Relaxed crystal structures

NH2TeF5 (P21), relaxed in r2SCAN+D4:
{"group": "P2_1", "cell": {"a": 5.147, "b": 8.848, "c": 5.169, "beta": 112.46}, "sites": [["N", "2a", 0.2691, 0, 0.5101], ["H", "2a", 0.2944, 0.0241, 0.7109], ["H", "2a", 0.4603, 1.0039, 0.4945], ["Te", "2a", 0.0233, 0.1503, 0.2649], ["F", "2a", 0.2026, 0.6519, 0.5268], ["F", "2a", 0.2206, 0.7888, 0.9747], ["F", "2a", 0.2142, 0.5057, 0.9684], ["F", "2a", 0.2268, 0.1516, 0.0332], ["F", "2a", 0.2209, 0.3199, 0.4566]]}

HTeOF5 (P21), relaxed in r2SCAN+D4:
{"group": "P2_1", "cell": {"a": 4.953, "b": 8.808, "c": 5, "beta": 111.89}, "sites": [["O", "2a", 0.2347, 0.002, 0.471], ["H", "2a", 0.4113, 0.0377, 0.6232], ["Te", "2a", 0.0103, 0.1619, 0.2562], ["F", "2a", 0.226, 0.6621, 0.5312], ["F", "2a", 0.2264, 0.8118, 0.967], ["F", "2a", 0.2367, 0.5207, 0.9913], ["F", "2a", 0.2182, 0.1722, 0.0166], ["F", "2a", 0.2467, 0.3099, 0.49]]}

TeClF5 (P21), relaxed in r2SCAN+D4:
{"group": "P2_1", "cell": {"a": 5.592, "b": 9.236, "c": 5.184, "beta": 112.03}, "sites": [["Cl", "2a", 0.3306, 0.98, 0.5462], ["Te", "2a", 0.03, 0.1303, 0.2554], ["F", "2a", 0.8213, 0.1165, 0.4594], ["F", "2a", 0.7847, 0.2507, 0.0154], ["F", "2a", 0.8557, -0.023, 0.0351], ["F", "2a", 0.2221, 0.1553, 0.0357], ["F", "2a", 0.1873, 0.2918, 0.46]]}

TeClF5 (Pmn21), relaxed in r2SCAN+D4:
{"group": "Pmn2_1", "cell": {"a": 8.885, "b": 5.619, "c": 5.147}, "sites": [["Te", "2a", 0, 0.2249, 0], ["Cl", "2a", 0, 0.5509, 0.2585], ["F", "2a", 0, 0.9616, 0.787], ["F", "4b", 0.1469, 0.0782, 0.1981], ["F", "4b", 0.1473, 0.3529, 0.7884]]}

TeClF5 (P-1), relaxed in r2SCAN+D4:
{"group": "P-1", "cell": {"a": 5.77, "b": 9.19, "c": 5.22, "alpha": 88.74, "beta": 113.97, "gamma": 78.38}, "sites": [["Te", "2i", 0.0451, 0.7274, 0.7682], ["Cl", "2i", 0.3151, 0.8628, 1.0514], ["F", "2i", 0.822, 0.6214, 0.5353], ["F", "2i", 0.2351, 0.552, 1.0022], ["F", "2i", 0.8376, 0.8968, 0.5189], ["F", "2i", 0.2416, 0.6901, 0.5619], ["F", "2i", 0.8332, 0.7602, 0.9585]]}

TeClF5 (Cmcm), relaxed in r2SCAN+D4:
{"group": "Cmcm", "cell": {"a": 6.281, "b": 9.928, "c": 8.302}, "sites": [["Te", "4c", 0, 0.1346, 0.25], ["Cl", "4c", 0, 0.3628, 0.25], ["F", "4c", 0, 0.9492, 0.25], ["F", "16h", 0.2087, 0.1273, 0.0932]]}

BTeOF7 (P-1), relaxed in r2SCAN+D4:
{"group": "P-1", "cell": {"a": 5.448, "b": 11.348, "c": 4.969, "alpha": 88.51, "beta": 113.69, "gamma": 78.18}, "sites": [["Te", "2i", 0.9756, 0.1943, 0.7213], ["O", "2i", 0.1633, 0.303, -0.0442], ["B", "2i", 0.2276, 0.4023, 0.8624], ["F", "2i", 0.2472, 0.414, 0.608], ["F", "2i", 0.2714, 0.488, 0.0367], ["F", "2i", 0.777, 0.0917, 0.4983], ["F", "2i", 0.2098, 0.0659, 0.998], ["F", "2i", 0.7351, 0.3214, 0.4381], ["F", "2i", 0.1984, 0.17, 0.5208], ["F", "2i", 0.7468, 0.2141, -0.0844]]}

TeClF5 (P-1), relaxed in r2SCAN+D4:
{"group": "P-1", "cell": {"a": 5.293, "b": 6.811, "c": 6.874, "alpha": 85.45, "beta": 85.81, "gamma": 83.76}, "sites": [["Te", "2i", 0.7397, 0.7337, 0.2592], ["Cl", "2i", 0.8619, 0.0437, 0.2412], ["F", "2i", 0.6379, 0.4829, 0.2772], ["F", "2i", 0.8411, 0.6842, 0.5118], ["F", "2i", 0.6302, 0.7669, 0.0081], ["F", "2i", 0.4164, 0.8232, 0.3568], ["F", "2i", 0.055, 0.6268, 0.1607]]}

TeClF5 (P1), relaxed in r2SCAN+D4:
{"group": "P1", "cell": {"a": 5.09, "b": 5.136, "c": 5.587, "alpha": 111.44, "beta": 64.72, "gamma": 100.87}, "sites": [["Te", "1a", 0, 0, 0], ["Cl", "1a", 0.6926, 0.2863, 0.4032], ["F", "1a", 0.2483, 0.7649, 0.6721], ["F", "1a", 0.3211, 0.2256, 0.0305], ["F", "1a", 0.6966, 0.7584, 0.9452], ["F", "1a", 0.972, 0.1916, 0.789], ["F", "1a", 0.0514, 0.7925, 0.1853]]}

TeClF5 (P-1), relaxed in r2SCAN+D4:
{"group": "P-1", "cell": {"a": 5.721, "b": 5.125, "c": 9.059, "alpha": 110.07, "beta": 85.12, "gamma": 101.56}, "sites": [["Te", "2i", 0.7481, 0.9899, 0.2441], ["Cl", "2i", 0.1096, 0.2761, 0.2971], ["F", "2i", 0.4545, 0.7565, 0.2021], ["F", "2i", 0.6099, 0.2182, 0.4211], ["F", "2i", 0.8649, 0.7449, 0.0649], ["F", "2i", 0.661, 0.1868, 0.1269], ["F", "2i", 0.8124, 0.779, 0.3605]]}

TeClF5 (P-1), relaxed in r2SCAN+rVV10:
{"group": "P-1", "cell": {"a": 5.65, "b": 5.055, "c": 8.931, "alpha": 110.09, "beta": 85.2, "gamma": 101.23}, "sites": [["Te", "2i", 0.7475, 0.99, 0.2433], ["Cl", "2i", 0.1126, 0.2778, 0.2978], ["F", "2i", 0.4509, 0.7548, 0.2001], ["F", "2i", 0.6069, 0.2212, 0.4231], ["F", "2i", 0.8664, 0.7417, 0.0615], ["F", "2i", 0.6594, 0.191, 0.1249], ["F", "2i", 0.8124, 0.7754, 0.3612]]}

Si2H6Te (Pnn2), relaxed in r2SCAN+D4:
{"group": "Pnn2", "cell": {"a": 8.588, "b": 4.672, "c": 7.484}, "sites": [["Te", "2a", 0, 0, 0], ["Si", "4c", 0.1973, 0.1519, 0.2282], ["H", "4c", 0.3518, 0.0803, 0.1531], ["H", "4c", 0.1838, 0.4641, 0.2601], ["H", "4c", 0.1691, -0.0061, 0.3968]]}

Si2H6Te (Pmn21), relaxed in r2SCAN+D4:
{"group": "Pmn2_1", "cell": {"a": 8.717, "b": 4.638, "c": 7.476}, "sites": [["Si", "4b", 0.2051, 0.1338, 0], ["H", "4b", 0.147, 0.7768, 0.4202], ["H", "4b", 0.1822, 0.2765, 0.1757], ["H", "4b", 0.1989, 0.8169, 0.0242], ["Te", "2a", 0, 0.2913, 0.7868]]}

Si2H6Te (Pnn2), relaxed in r2SCAN+D4:
{"group": "Pnn2", "cell": {"a": 8.195, "b": 4.583, "c": 8.134}, "sites": [["Te", "2a", 0, 0, 0], ["Si", "4c", 0.2035, 0.174, 0.2081], ["H", "4c", 0.3216, 0.356, 0.1161], ["H", "4c", 0.1212, 0.3461, 0.3381], ["H", "4c", 0.287, 0.9193, 0.2821]]}

Si2H6Te (Fmm2), relaxed in r2SCAN+rVV10:
{"group": "Fmm2", "cell": {"a": 7.879, "b": 15.106, "c": 4.791}, "sites": [["Si", "8c", 0, 0.1313, 0], ["H", "8c", 0, 0.2056, 0.2033], ["H", "16e", 0.1544, 0.1368, 0.8238], ["Te", "4a", 0, 0, 0.3163]]}

TeClF5 (Cc), relaxed in r2SCAN+D4:
{"group": "Cc", "cell": {"a": 7.861, "b": 6.465, "c": 11.357, "beta": 120.87}, "sites": [["Te", "4a", 0, 0.0172, 0], ["Cl", "4a", 0.2942, 0.0152, 0.2005], ["F", "4a", 0.7602, 0.0144, 0.8374], ["F", "4a", 0.9572, 0.294, 0.017], ["F", "4a", 0.0263, 0.7406, 0.9707], ["F", "4a", 0.1163, 0.0904, 0.8999], ["F", "4a", 0.8643, 0.9469, 0.0875]]}

Si2H6Te (Pnn2), relaxed in r2SCAN+rVV10:
{"group": "Pnn2", "cell": {"a": 8.612, "b": 4.606, "c": 7.381}, "sites": [["Te", "2a", 0, 0, 0], ["Si", "4c", 0.1977, 0.1514, 0.2312], ["H", "4c", 0.3513, 0.07, 0.1562], ["H", "4c", 0.1875, 0.4697, 0.2602], ["H", "4c", 0.1668, 0.9967, 0.4039]]}

Si2H6Te (P21), relaxed in r2SCAN+rVV10:
{"group": "P2_1", "cell": {"a": 6.228, "b": 11.013, "c": 4.494, "beta": 112.1}, "sites": [["Te", "2a", 0.1287, 0, 0.3659], ["Si", "2a", 0.0208, 0.1939, 0.0468], ["Si", "2a", 0.5022, -0.0327, 0.2864], ["H", "2a", 0.5199, 0.3659, -0.0594], ["H", "2a", -0.0511, 0.2785, 0.2483], ["H", "2a", 0.2277, 0.2379, 0.9937], ["H", "2a", 0.6782, 0.9354, 0.6062], ["H", "2a", 0.8234, 0.1744, 0.7373], ["H", "2a", 0.5673, 0.0813, 0.1652]]}

Si2H6Te (P-1), relaxed in r2SCAN+rVV10:
{"group": "P-1", "cell": {"a": 6.271, "b": 4.517, "c": 10.44, "alpha": 97.1, "beta": 86.5, "gamma": 109.46}, "sites": [["Te", "2i", 0.8972, 1.0112, 0.1894], ["Si", "2i", 0.7532, 0.7309, 0.3858], ["Si", "2i", 0.2611, 0.889, 0.1591], ["H", "2i", 0.6648, 0.947, 0.4748], ["H", "2i", 0.939, 0.6687, 0.4466], ["H", "2i", 0.5659, 0.4306, 0.3541], ["H", "2i", 0.244, 0.6239, 0.0569], ["H", "2i", 0.4316, 0.1828, 0.1205], ["H", "2i", 0.32, 0.8142, 0.2842]]}

Si2H6Te (P-1), relaxed in r2SCAN+D4:
{"group": "P-1", "cell": {"a": 6.304, "b": 4.568, "c": 10.5, "alpha": 96.95, "beta": 86.39, "gamma": 109.36}, "sites": [["Te", "2i", 0.899, 0.0103, 0.1903], ["Si", "2i", 0.7551, 0.7296, 0.3848], ["Si", "2i", 0.2603, 0.8886, 0.1597], ["H", "2i", 0.6627, 0.9385, 0.473], ["H", "2i", 0.9404, 0.6719, 0.4461], ["H", "2i", 0.5723, 0.431, 0.3528], ["H", "2i", 0.2434, 0.6262, 0.0588], ["H", "2i", 0.4298, 0.1774, 0.1204], ["H", "2i", 0.3197, 0.8153, 0.2838]]}
